Relaxed point defects in Ba3TeGe4 (Pnma)

Each is one defect in a periodic cell, named by the atoms that it adds and removes. Nearby atoms may have rearranged, and its site needn't be the most stable one. Unless it was free, the lattice is the bulk crystal's, which may come from another functional.

One Te vacancy (Ba24Ge32Te7), relaxed in r2SCAN+rVV10:
63
Lattice="-9.1712 0 8.9676 -9.1712 0 -8.9676 -18.3425 -13.3632 0" pbc="T T T"
Ba -23.236 -10.027 -7.984
Ba -16.399 -5.822 -7.105
Ba -11.711 -0.799 -6.348
Ge -14.008 -3.285 -6.202
Ge -22.106 -11.343 -4.872
Ge -22.143 -8.752 -4.857
Ge -24.322 -10.088 -4.769
Te -18.342 -6.682 -4.484
Ge -12.363 -3.275 -4.198
Ge -14.542 -4.611 -4.111
Ge -14.579 -2.02 -4.096
Ba -8.856 -3.358 -3.502
Ba -18.016 -3.333 -3.461
Ge -22.677 -10.078 -2.765
Ba -24.974 -12.564 -2.62
Ba -24.87 -7.568 -2.621
Ba -15.673 -7.56 -2.636
Ba -29.462 -12.599 -1.987
Ba -20.302 -12.492 -1.883
Ba -20.286 -7.541 -1.863
Ge -27.261 -10.102 -1.769
Ge -18.049 -10.024 -1.708
Ba -13.449 -3.336 -0.984
Ge -10.001 -4.635 -0.391
Ge -19.159 -2 -0.352
Ge -9.983 -2.04 -0.406
Ge -19.146 -4.59 -0.321
Ge -7.806 -3.35 -0.284
Ge -16.96 -3.258 -0.234
Te -22.928 -6.682 0
Te -13.757 -6.682 0
Te -13.757 0 0
Te -4.586 0 0
Ge -28.896 -10.105 0.234
Ge -19.708 -10.013 0.284
Ge -26.71 -8.773 0.321
Ge -26.697 -11.363 0.352
Ge -17.531 -11.323 0.406
Ge -17.512 -8.728 0.391
Ba -23.244 -10.034 0.97
Ge -9.464 -3.339 1.708
Ge -18.595 -3.261 1.769
Ba -16.412 -5.802 1.857
Ba -7.212 -0.871 1.883
Ba -16.394 -0.764 1.987
Ba -20.987 -5.796 2.621
Ba -11.841 -5.803 2.636
Ba -11.794 -0.864 2.587
Ge -14.06 -3.326 2.777
Ba -27.841 -10.03 3.461
Ba -18.658 -10.005 3.502
Ge -22.012 -11.298 4.098
Ge -22.104 -8.714 4.1
Ge -24.258 -10.071 4.178
Te -18.342 -6.682 4.484
Te -9.171 0 4.484
Ge -12.427 -3.292 4.79
Ge -14.581 -4.649 4.867
Ge -14.673 -2.065 4.869
Ge -22.625 -10.037 6.191
Ba -24.891 -12.5 6.381
Ba -20.273 -7.561 7.111
Ba -13.441 -3.329 7.997
